Relaxed structures from a DFT study of cyclo[C(CH2CH3)CH2CH2CHCH] adsorbed on Ru(10-11)

They can include metastable forms and reference structures, such as a clean host or a free molecule. Learned potentials proposed many of the starting structures, and made any amorphous part.

A slab (C7H11Ru56), relaxed in rev-vdW-DF2 with the first 28 atoms held:
74
Lattice="9.7555 0 0 -4.8777 9.4871 0 0 0 25" pbc="T T F"
Ru 3.493 0 6
Ru 8.371 1.355 6
Ru 3.493 2.711 6
Ru -1.385 4.066 6
Ru 3.493 5.421 6
Ru -1.385 6.777 6
Ru 3.493 8.132 6
Ru 0.866 0 6.343
Ru 5.743 1.355 6.343
Ru 0.866 2.711 6.343
Ru 5.744 4.066 6.343
Ru 0.866 5.421 6.343
Ru 5.744 6.777 6.343
Ru 0.866 8.132 6.343
Ru 7.241 0 8.058
Ru 2.363 1.355 8.058
Ru 7.241 2.711 8.058
Ru 2.363 4.066 8.058
Ru -2.515 5.421 8.058
Ru 2.363 6.777 8.058
Ru -2.515 8.132 8.058
Ru 4.614 0 8.401
Ru -0.264 1.355 8.401
Ru 4.614 2.711 8.401
Ru -0.264 4.066 8.401
Ru 4.614 5.421 8.401
Ru -0.264 6.777 8.401
Ru 4.614 8.132 8.401
Ru 1.217 0.006 10.142
Ru 6.09 1.36 10.148
Ru 1.216 2.72 10.141
Ru 1.226 8.134 10.142
Ru 6.098 4.08 10.162
Ru 1.231 5.434 10.151
Ru 6.095 6.781 10.156
Ru 3.468 1.367 10.478
Ru 8.349 2.704 10.488
Ru 3.495 4.094 10.516
Ru -1.401 5.416 10.469
Ru 3.473 6.769 10.501
Ru -1.406 8.136 10.479
Ru 3.476 9.477 10.499
Ru 4.998 0.007 12.139
Ru 0.13 1.361 12.139
Ru 5.005 2.697 12.14
Ru 0.135 4.067 12.124
Ru 0.105 6.777 12.13
Ru 5.038 8.173 12.186
Ru 5.048 5.423 12.293
Ru 2.369 0.036 12.419
Ru 7.211 1.349 12.418
Ru 2.332 2.686 12.408
Ru 7.269 4.026 12.432
Ru -2.446 6.803 12.432
Ru 2.33 5.403 12.521
Ru 2.306 8.178 12.45
C 4.512 6.843 13.94
C 3.047 6.746 14.104
H 2.192 4.631 14.244
H 5.007 7.849 14.164
C 5.179 5.655 14.467
H -2.548 6.487 14.534
H 2.525 7.654 14.518
H 7.477 3.9 14.571
C 2.759 5.459 14.864
H 4.183 3.792 15.131
C 6.527 5.819 15.136
C 4.13 4.883 15.276
C 7.261 4.53 15.47
H 2.043 5.598 15.686
H -1.52 4.731 15.938
H 6.667 3.89 16.139
H 6.378 6.396 16.073
H 4.298 5.085 16.353

A slab (C7H11Ru56), relaxed in rev-vdW-DF2 with the first 28 atoms held:
74
Lattice="9.7555 0 0 -4.8777 9.4871 0 0 0 25" pbc="T T F"
Ru 3.493 0 6
Ru 8.371 1.355 6
Ru 3.493 2.711 6
Ru -1.385 4.066 6
Ru 3.493 5.421 6
Ru -1.385 6.777 6
Ru 3.493 8.132 6
Ru 0.866 0 6.343
Ru 5.743 1.355 6.343
Ru 0.866 2.711 6.343
Ru 5.744 4.066 6.343
Ru 0.866 5.421 6.343
Ru 5.744 6.777 6.343
Ru 0.866 8.132 6.343
Ru 7.241 0 8.058
Ru 2.363 1.355 8.058
Ru 7.241 2.711 8.058
Ru 2.363 4.066 8.058
Ru -2.515 5.421 8.058
Ru 2.363 6.777 8.058
Ru -2.515 8.132 8.058
Ru 4.614 0 8.401
Ru -0.264 1.355 8.401
Ru 4.614 2.711 8.401
Ru -0.264 4.066 8.401
Ru 4.614 5.421 8.401
Ru -0.264 6.777 8.401
Ru 4.614 8.132 8.401
Ru 6.103 1.373 10.141
Ru 6.099 4.064 10.124
Ru 1.22 8.144 10.146
Ru 1.22 0.011 10.159
Ru 1.22 2.719 10.167
Ru 1.223 5.423 10.152
Ru 6.101 6.781 10.156
Ru 8.348 0.01 10.498
Ru 3.478 1.356 10.477
Ru 8.347 2.714 10.492
Ru 3.481 4.077 10.479
Ru -1.406 5.412 10.496
Ru 3.471 6.791 10.482
Ru -1.408 8.13 10.483
Ru 5.003 0 12.134
Ru 5.004 2.724 12.138
Ru 5.003 5.435 12.143
Ru 0.134 6.793 12.132
Ru 5.008 8.13 12.144
Ru 0.158 1.347 12.185
Ru 0.159 4.082 12.193
Ru 2.4 2.714 12.431
Ru 2.369 5.439 12.423
Ru -2.529 6.804 12.426
Ru 2.339 8.109 12.416
Ru -2.516 9.485 12.429
Ru 7.238 1.333 12.543
Ru 7.21 4.101 12.526
C 8.606 2.05 14.085
C -1.108 3.539 14.061
H 6.515 1.111 14.226
H -0.12 4.064 14.247
H -0.199 1.522 14.356
C 7.437 4.077 14.683
H -1.908 6.2 14.684
C 7.378 1.635 14.867
H 5.301 5.866 14.941
H 5.674 2.943 15.378
C 6.774 2.927 15.439
C -2.36 5.432 15.355
H 7.563 0.828 15.59
C 6 5.869 15.796
H -1.69 5.405 16.242
H 6.022 6.889 16.206
H 7.047 3.007 16.512
H 5.594 5.199 16.569

A slab (C7H11Ru56), relaxed in rev-vdW-DF2 with the first 28 atoms held:
74
Lattice="9.7555 0 0 -4.8777 9.4871 0 0 0 25" pbc="T T F"
Ru 3.493 0 6
Ru 8.371 1.355 6
Ru 3.493 2.711 6
Ru -1.385 4.066 6
Ru 3.493 5.421 6
Ru -1.385 6.777 6
Ru 3.493 8.132 6
Ru 0.866 0 6.343
Ru 5.743 1.355 6.343
Ru 0.866 2.711 6.343
Ru 5.744 4.066 6.343
Ru 0.866 5.421 6.343
Ru 5.744 6.777 6.343
Ru 0.866 8.132 6.343
Ru 7.241 0 8.058
Ru 2.363 1.355 8.058
Ru 7.241 2.711 8.058
Ru 2.363 4.066 8.058
Ru -2.515 5.421 8.058
Ru 2.363 6.777 8.058
Ru -2.515 8.132 8.058
Ru 4.614 0 8.401
Ru -0.264 1.355 8.401
Ru 4.614 2.711 8.401
Ru -0.264 4.066 8.401
Ru 4.614 5.421 8.401
Ru -0.264 6.777 8.401
Ru 4.614 8.132 8.401
Ru 1.227 0.01 10.144
Ru 6.085 1.363 10.128
Ru 1.23 2.715 10.149
Ru 6.102 4.075 10.143
Ru 6.098 6.788 10.149
Ru 1.216 5.424 10.151
Ru 1.222 8.141 10.163
Ru 8.346 0.019 10.492
Ru 3.503 1.361 10.498
Ru 8.337 2.7 10.504
Ru 3.5 4.059 10.493
Ru -1.406 5.418 10.501
Ru 3.468 6.787 10.483
Ru -1.391 8.138 10.493
Ru 0.149 1.357 12.15
Ru 0.133 4.062 12.145
Ru 5 5.462 12.135
Ru 0.135 6.767 12.15
Ru 5.022 8.139 12.138
Ru 5.018 2.749 12.177
Ru 0.133 9.469 12.177
Ru 2.337 0.012 12.416
Ru 2.328 2.721 12.418
Ru 7.248 4.123 12.449
Ru 2.339 5.405 12.423
Ru -2.535 6.801 12.423
Ru 2.381 8.073 12.433
Ru 7.308 1.309 12.517
C 5.776 1.206 14.176
H 5.04 0.361 14.278
C 5.313 2.602 14.288
H 7 4.164 14.371
H 2.436 8.365 14.568
C 7.134 1.051 14.671
H 4.309 2.754 14.711
H 4.815 9.349 14.742
C 6.446 3.369 14.982
C 2.706 9.218 15.255
H -1.259 2.637 15.39
C 7.451 2.309 15.477
C 4.182 9.134 15.621
H 6.055 4.012 15.788
H 4.438 8.129 15.985
H 2.09 9.012 16.156
H 9.315 0.374 16.406
H 7.26 2.088 16.548

A slab (C7H11Ru56), relaxed in rev-vdW-DF2 with the first 28 atoms held:
74
Lattice="9.7555 0 0 -4.8777 9.4871 0 0 0 25" pbc="T T F"
Ru 3.493 0 6
Ru 8.371 1.355 6
Ru 3.493 2.711 6
Ru -1.385 4.066 6
Ru 3.493 5.421 6
Ru -1.385 6.777 6
Ru 3.493 8.132 6
Ru 0.866 0 6.343
Ru 5.743 1.355 6.343
Ru 0.866 2.711 6.343
Ru 5.744 4.066 6.343
Ru 0.866 5.421 6.343
Ru 5.744 6.777 6.343
Ru 0.866 8.132 6.343
Ru 7.241 0 8.058
Ru 2.363 1.355 8.058
Ru 7.241 2.711 8.058
Ru 2.363 4.066 8.058
Ru -2.515 5.421 8.058
Ru 2.363 6.777 8.058
Ru -2.515 8.132 8.058
Ru 4.614 0 8.401
Ru -0.264 1.355 8.401
Ru 4.614 2.711 8.401
Ru -0.264 4.066 8.401
Ru 4.614 5.421 8.401
Ru -0.264 6.777 8.401
Ru 4.614 8.132 8.401
Ru 1.218 0.003 10.148
Ru 6.097 4.081 10.12
Ru 6.105 6.776 10.141
Ru 6.103 1.368 10.157
Ru 1.225 2.722 10.153
Ru 1.221 5.428 10.166
Ru 1.219 8.134 10.159
Ru 8.344 0.014 10.485
Ru 3.474 1.351 10.482
Ru 8.348 2.729 10.493
Ru 3.48 4.069 10.478
Ru -1.409 5.427 10.492
Ru 3.48 6.789 10.478
Ru -1.407 8.131 10.501
Ru 5.01 0.012 12.145
Ru 0.137 1.349 12.13
Ru 4.999 2.716 12.137
Ru 5.009 5.42 12.134
Ru 5.004 8.148 12.138
Ru 0.166 4.06 12.192
Ru 0.158 6.795 12.18
Ru 2.338 0.033 12.419
Ru 7.226 1.348 12.435
Ru 2.373 2.702 12.426
Ru 2.402 5.433 12.431
Ru 2.362 8.143 12.427
Ru 7.217 4.042 12.514
Ru -2.517 6.81 12.551
C -1.09 4.603 14.046
C -1.165 6.089 14.098
H -0.084 4.098 14.215
H -3.269 6.978 14.24
H -0.229 6.633 14.379
H 7.837 1.892 14.53
C 7.473 4.023 14.659
C -2.407 6.461 14.882
C 7.467 2.642 15.277
H 5.671 5.09 15.336
C 6.768 5.141 15.425
H 6.429 2.355 15.512
H -2.239 7.251 15.627
H -0.343 2.716 16.266
C 8.362 2.506 16.517
H 7.017 5.062 16.501
H 8.309 1.485 16.919
H 8.055 3.2 17.314

A slab (C7H11Ru56), relaxed in rev-vdW-DF2 with the first 28 atoms held:
74
Lattice="9.7555 0 0 -4.8777 9.4871 0 0 0 25" pbc="T T F"
Ru 3.493 0 6
Ru 8.371 1.355 6
Ru 3.493 2.711 6
Ru -1.385 4.066 6
Ru 3.493 5.421 6
Ru -1.385 6.777 6
Ru 3.493 8.132 6
Ru 0.866 0 6.343
Ru 5.743 1.355 6.343
Ru 0.866 2.711 6.343
Ru 5.744 4.066 6.343
Ru 0.866 5.421 6.343
Ru 5.744 6.777 6.343
Ru 0.866 8.132 6.343
Ru 7.241 0 8.058
Ru 2.363 1.355 8.058
Ru 7.241 2.711 8.058
Ru 2.363 4.066 8.058
Ru -2.515 5.421 8.058
Ru 2.363 6.777 8.058
Ru -2.515 8.132 8.058
Ru 4.614 0 8.401
Ru -0.264 1.355 8.401
Ru 4.614 2.711 8.401
Ru -0.264 4.066 8.401
Ru 4.614 5.421 8.401
Ru -0.264 6.777 8.401
Ru 4.614 8.132 8.401
Ru 1.223 0.009 10.143
Ru 6.09 1.358 10.148
Ru 1.215 2.725 10.149
Ru 6.098 4.075 10.15
Ru 1.222 5.431 10.152
Ru 6.102 6.785 10.154
Ru 1.226 8.135 10.152
Ru 3.47 1.359 10.485
Ru 8.348 2.719 10.489
Ru 3.498 4.084 10.5
Ru -1.408 5.428 10.488
Ru 3.513 6.77 10.502
Ru -1.402 8.138 10.485
Ru 3.493 9.484 10.49
Ru 5.008 0.004 12.146
Ru 0.13 1.379 12.143
Ru 5.009 2.694 12.145
Ru 0.125 4.068 12.15
Ru 0.124 6.779 12.144
Ru 4.986 5.402 12.236
Ru 4.968 8.166 12.188
Ru 2.369 0.063 12.414
Ru 7.218 1.351 12.416
Ru 2.327 2.722 12.415
Ru 7.252 4.017 12.43
Ru 2.327 5.419 12.423
Ru 2.331 8.141 12.422
Ru -2.456 6.796 12.467
C 5.743 6.778 14.107
C 4.946 7.985 14.322
C 4.986 5.558 14.407
H -2.902 6.799 14.406
H 4.607 2.716 14.454
H 2.695 7.953 14.488
H 2.738 5.563 14.558
H 6.677 4.212 14.656
H -4.303 8.858 14.747
C 3.654 6.017 15.026
C 3.634 7.563 14.977
C 5.714 4.463 15.172
C 4.92 3.189 15.412
H 5.515 2.443 15.957
H 3.997 3.384 15.98
H 3.562 7.995 15.991
H 3.594 5.664 16.072
H 6.027 4.882 16.152
